Relaxed structures: P-3m1 BaMg2Bi2(0001) on P63/mmc MoSe2(0001)

3 cells of BaMg2Bi2(0001) on 7 of MoSe2(0001), with [1-100] along [5-4-10]; the film is strained by +4.0% and +4.0% in the plane and −2.7% along its normal. The learned potential PET-MAD placed the film on the substrate, for up to three pairs of terminations. DFT then relaxed up to 6 Å on each side of the interface, with the rest of the substrate held and the rest of the film rigid, and the same atoms of each slab alone.

The interface (9 Ba, 18 Bi, 18 Mg, 28 Mo and 56 Se atoms), relaxed in r2SCAN+rVV10:
129
Lattice="-1.655 8.5995 0 -6.6199 -5.733 0 0 0 60.48" pbc="T T F"
Se -6.615 -1.911 6.574
Se -3.305 -1.911 6.574
Se -4.96 0.955 6.574
Se -1.65 0.955 6.574
Se -6.615 3.822 6.574
Se -3.305 3.822 6.574
Se -1.65 6.688 6.574
Mo -6.617 -3.823 8.228
Mo -4.962 -0.956 8.228
Mo -1.652 -0.956 8.228
Mo -6.617 1.91 8.228
Mo -3.307 1.91 8.228
Mo -4.962 4.777 8.228
Mo -1.652 4.777 8.228
Se -6.617 -1.912 9.877
Se -3.307 -1.912 9.877
Se -4.962 0.954 9.877
Se -1.653 0.954 9.877
Se -6.617 3.821 9.877
Se -3.308 3.821 9.877
Se -1.653 6.687 9.877
Se -6.62 -3.822 13.162
Se -4.965 -0.955 13.162
Se -1.655 -0.956 13.162
Se -6.62 1.911 13.162
Se -3.31 1.911 13.162
Se -4.965 4.777 13.162
Se -1.655 4.777 13.162
Mo -6.62 -1.911 14.822
Mo -3.31 -1.911 14.822
Mo -4.965 0.956 14.822
Mo -1.655 0.955 14.822
Mo -6.62 3.822 14.822
Mo -3.31 3.822 14.822
Mo -1.655 6.689 14.822
Se -6.62 -3.822 16.481
Se -4.965 -0.955 16.481
Se -1.655 -0.956 16.481
Se -6.62 1.911 16.481
Se -3.31 1.911 16.481
Se -4.965 4.777 16.481
Se -1.655 4.777 16.481
Se -6.62 -1.911 19.725
Se -3.31 -1.911 19.725
Se -4.965 0.956 19.725
Se -1.655 0.955 19.725
Se -6.62 3.822 19.725
Se -3.31 3.822 19.725
Se -1.655 6.689 19.725
Mo -6.62 -3.822 21.384
Mo -4.965 -0.955 21.384
Mo -1.655 -0.956 21.384
Mo -6.62 1.911 21.384
Mo -3.31 1.911 21.384
Mo -4.965 4.777 21.384
Mo -1.655 4.777 21.384
Se -6.62 -1.911 23.044
Se -3.31 -1.911 23.044
Se -4.965 0.956 23.044
Se -1.655 0.955 23.044
Se -6.62 3.822 23.044
Se -3.31 3.822 23.044
Se -1.655 6.689 23.044
Se -6.604 -3.806 26.221
Se -1.644 -0.95 26.276
Se -4.933 -0.934 26.266
Se -6.609 1.91 26.264
Se -3.31 1.939 26.263
Se -4.941 4.797 26.28
Se -1.647 4.8 26.276
Mo -6.593 -1.906 27.893
Mo -3.302 -1.893 27.944
Mo -4.951 0.971 27.935
Mo -1.638 0.987 27.889
Mo -6.622 3.83 27.895
Mo -3.291 3.83 27.941
Mo -1.636 6.709 27.94
Se -6.607 -3.806 29.532
Se -4.963 -0.942 29.595
Se -1.644 -0.906 29.589
Se -6.605 1.938 29.594
Se -3.284 1.919 29.59
Se -4.975 4.772 29.589
Se -1.609 4.784 29.59
Mg -7.144 -0.865 32.331
Mg -2.121 0.037 32.34
Mg -5.415 3.948 32.336
Bi -6.544 -3.738 33.042
Bi -4.89 1.041 32.988
Bi -3.232 5.815 33.098
Ba -4.34 -1.815 35.202
Ba -7.636 1.992 35.2
Ba -2.689 2.944 35.202
Bi -7.096 -0.872 37.315
Bi -2.131 0.084 37.315
Bi -5.441 3.906 37.315
Mg -6.544 -3.739 38.191
Mg -4.889 1.039 38.191
Mg -3.234 5.816 38.191
Mg -7.095 -0.872 40.235
Mg -2.13 0.083 40.235
Mg -5.44 3.905 40.235
Bi -6.544 -3.737 41.111
Bi -4.889 1.04 41.111
Bi -3.234 5.818 41.111
Ba -4.337 -1.828 43.227
Ba -7.647 1.995 43.227
Ba -2.682 2.95 43.227
Bi -7.096 -0.872 45.343
Bi -2.131 0.084 45.343
Bi -5.441 3.906 45.343
Mg -6.544 -3.739 46.219
Mg -4.889 1.039 46.219
Mg -3.234 5.816 46.219
Mg -7.095 -0.872 48.263
Mg -2.13 0.083 48.263
Mg -5.44 3.905 48.263
Bi -6.544 -3.737 49.139
Bi -4.889 1.04 49.139
Bi -3.234 5.818 49.139
Ba -4.342 -1.83 51.276
Ba -7.652 1.992 51.276
Ba -2.687 2.948 51.276
Bi -7.097 -0.87 53.489
Bi -2.132 0.085 53.489
Bi -5.442 3.907 53.489
Mg -6.545 -3.735 53.941
Mg -4.89 1.043 53.941
Mg -3.235 5.82 53.941

The strained slab of P-3m1 BaMg2Bi2(0001) alone (9 Ba, 18 Bi and 18 Mg atoms), relaxed in r2SCAN+rVV10:
45
Lattice="-1.655 8.5995 0 -6.6199 -5.733 0 0 0 34.56" pbc="T T F"
Mg -7.094 -0.859 6.529
Mg -2.129 0.097 6.529
Mg -5.439 3.919 6.529
Bi -6.537 -3.727 7.017
Bi -4.882 1.05 7.017
Bi -3.227 5.828 7.017
Ba -4.332 -1.816 9.264
Ba -7.641 2.006 9.264
Ba -2.676 2.961 9.264
Bi -7.09 -0.861 11.368
Bi -2.125 0.094 11.368
Bi -5.435 3.916 11.368
Mg -6.538 -3.728 12.244
Mg -4.883 1.049 12.244
Mg -3.228 5.827 12.244
Mg -7.089 -0.862 14.288
Mg -2.124 0.094 14.288
Mg -5.434 3.916 14.288
Bi -6.538 -3.727 15.164
Bi -4.883 1.05 15.164
Bi -3.228 5.828 15.164
Ba -4.331 -1.817 17.28
Ba -7.641 2.005 17.28
Ba -2.676 2.96 17.28
Bi -7.09 -0.861 19.396
Bi -2.125 0.094 19.396
Bi -5.435 3.916 19.396
Mg -6.538 -3.728 20.272
Mg -4.883 1.049 20.272
Mg -3.228 5.827 20.272
Mg -7.089 -0.862 22.316
Mg -2.124 0.094 22.316
Mg -5.434 3.916 22.316
Bi -6.538 -3.727 23.192
Bi -4.883 1.05 23.192
Bi -3.228 5.828 23.192
Ba -4.336 -1.819 25.329
Ba -7.646 2.003 25.329
Ba -2.681 2.958 25.329
Bi -7.091 -0.86 27.541
Bi -2.126 0.096 27.541
Bi -5.436 3.918 27.541
Mg -6.539 -3.724 27.993
Mg -4.884 1.053 27.993
Mg -3.229 5.831 27.993
